Relaxed structures from a DFT study of these cases:
- bulk wurtzite AlN; stress-free
- bulk fcc Al; stress-free
- a shorted capacitor of wurtzite AlN (0001) between Al(111) electrodes; 8 cation planes thick, fcc Al strained to fit the film, abrupt single-domain model

They can include metastable forms, forms that only their symmetry keeps from distorting, and reference structures, such as a clean host or a free molecule. Many lattices were held, and may come from another functional. Learned potentials proposed many of the starting structures, and made any amorphous part.

A periodic stack of film and electrode (101 Al and 56 N atoms), relaxed in r2SCAN+rVV10 with its third lattice vector free:
157
Lattice="-1.5503 8.0558 0 -7.7517 2.6853 0 -1.2237 -0.8205 33.1217" pbc="T T T"
Al -4.685 2.763 0.025
Al -1.581 2.785 0.026
Al -3.153 5.461 0.022
N -7.792 2.774 1.849
N -4.699 2.765 1.908
N -1.579 2.772 1.909
N -6.244 5.461 1.863
N -3.145 5.47 1.907
N -7.788 8.145 1.866
N -4.692 8.14 1.865
Al -1.587 0.974 2.462
Al -6.252 3.671 2.461
Al -3.141 3.669 2.469
Al -7.784 6.359 2.472
Al -4.699 6.357 2.471
Al -1.584 6.361 2.461
Al -6.24 9.031 2.471
N -1.591 0.976 4.362
N -6.247 3.671 4.361
N -3.141 3.668 4.366
N -7.789 6.355 4.367
N -4.696 6.354 4.367
N -1.586 6.356 4.361
N -6.24 9.034 4.367
Al -4.693 2.773 4.945
Al -1.59 2.77 4.946
Al -3.14 5.459 4.945
Al -7.792 2.773 4.954
Al -6.243 5.457 4.957
Al -7.791 8.144 4.955
Al -4.691 8.142 4.957
N -4.694 2.771 6.846
N -1.592 2.77 6.846
N -3.142 5.458 6.845
N -7.794 2.772 6.85
N -6.243 5.457 6.853
N -7.794 8.142 6.851
N -4.692 8.142 6.853
Al -1.592 0.982 7.438
Al -6.243 3.666 7.437
Al -3.143 3.667 7.432
Al -7.795 6.352 7.437
Al -4.692 6.352 7.437
Al -1.593 6.352 7.436
Al -6.243 9.038 7.438
N -1.593 0.981 9.335
N -6.244 3.666 9.334
N -3.143 3.667 9.331
N -7.795 6.352 9.335
N -4.693 6.351 9.334
N -9.345 9.037 9.332
N -6.244 9.037 9.334
Al -7.794 2.77 9.92
Al -4.692 2.771 9.919
Al -1.594 2.772 9.919
Al -6.243 5.457 9.918
Al -3.143 5.457 9.92
Al -7.796 8.144 9.919
Al -4.694 8.142 9.92
N -7.794 2.768 11.817
N -4.693 2.77 11.816
N -1.594 2.771 11.816
N -6.244 5.456 11.816
N -3.143 5.458 11.818
N -7.796 8.142 11.816
N -4.694 8.14 11.818
Al -1.591 0.98 12.404
Al -6.245 3.665 12.398
Al -3.145 3.668 12.406
Al -7.795 6.353 12.396
Al -4.694 6.351 12.404
Al -9.344 9.035 12.413
Al -6.245 9.035 12.406
N -1.586 0.98 14.296
N -6.245 3.665 14.299
N -3.147 3.672 14.298
N -7.793 6.351 14.296
N -4.695 6.352 14.31
N -9.342 9.032 14.312
N -6.246 9.032 14.299
Al -7.793 2.768 14.899
Al -4.694 2.767 14.888
Al -1.597 2.774 14.885
Al -6.248 5.453 14.869
Al -3.145 5.457 14.906
Al -7.79 8.134 14.905
Al -4.688 8.149 14.894
N -7.778 2.763 16.798
N -4.707 2.766 16.767
N -1.593 2.794 16.761
N -3.155 5.468 16.807
N -7.779 8.105 16.806
N -4.665 8.161 16.776
Al -4.678 0.966 17.423
Al -1.559 1.019 17.405
Al -3.169 3.666 17.41
Al -7.76 6.305 17.449
Al -9.329 9.02 17.439
Al -6.243 3.676 17.453
Al -4.675 6.395 17.488
Al -7.884 4.873 19.737
Al -5.847 6.781 19.834
Al -5.269 4.094 19.928
Al -2.24 0.465 20.05
Al -7.38 2.194 20.036
Al -2.791 3.191 20.025
Al -3.277 5.895 20.05
Al -8.491 7.665 20.034
Al -4.827 1.37 20.084
N -7.899 5.014 21.601
Al -1.789 1.988 22.415
Al -4.301 2.912 22.394
Al -6.819 3.747 22.443
Al -2.259 4.719 22.41
Al -4.797 5.603 22.373
Al -5.344 8.264 22.385
Al -7.925 9.165 22.409
Al -7.361 6.56 22.475
Al -2.748 7.354 22.463
Al -8.97 6.187 24.737
Al -3.287 1.713 24.789
Al -5.839 2.613 24.846
Al -8.427 3.505 24.779
Al -3.781 4.38 24.823
Al -6.336 5.289 24.768
Al -4.312 7.098 24.799
Al -6.887 8.004 24.831
Al -9.461 8.859 24.799
Al -7.456 6.385 26.91
Al -2.251 0.564 27.064
Al -7.384 2.247 27.085
Al -3.37 5.865 27.076
Al -2.677 3.236 27.234
Al -4.846 1.338 27.316
Al -5.478 4.18 27.264
Al -7.865 4.501 28.743
Al -5.605 7.061 28.708
Al -8.898 7.785 28.705
Al -2.83 7.337 29.184
Al -7.063 2.783 30.644
Al -5.8 5.223 30.58
Al -3.045 5.223 30.64
Al -9.34 5.612 30.587
Al -7.237 8.474 30.59
Al -2.968 0.534 30.65
Al -4.362 2.855 30.698
N -2.819 0.182 32.522
N -7.447 2.844 32.516
N -9.021 5.545 32.495
N -5.92 5.523 32.492
N -2.826 5.521 32.518
N -7.453 8.22 32.497
N -4.363 2.848 32.643
Al -1.263 -0.732 33.051
Al -7.475 4.643 33.076
Al -9.006 7.332 33.081
Al -5.913 7.311 33.08
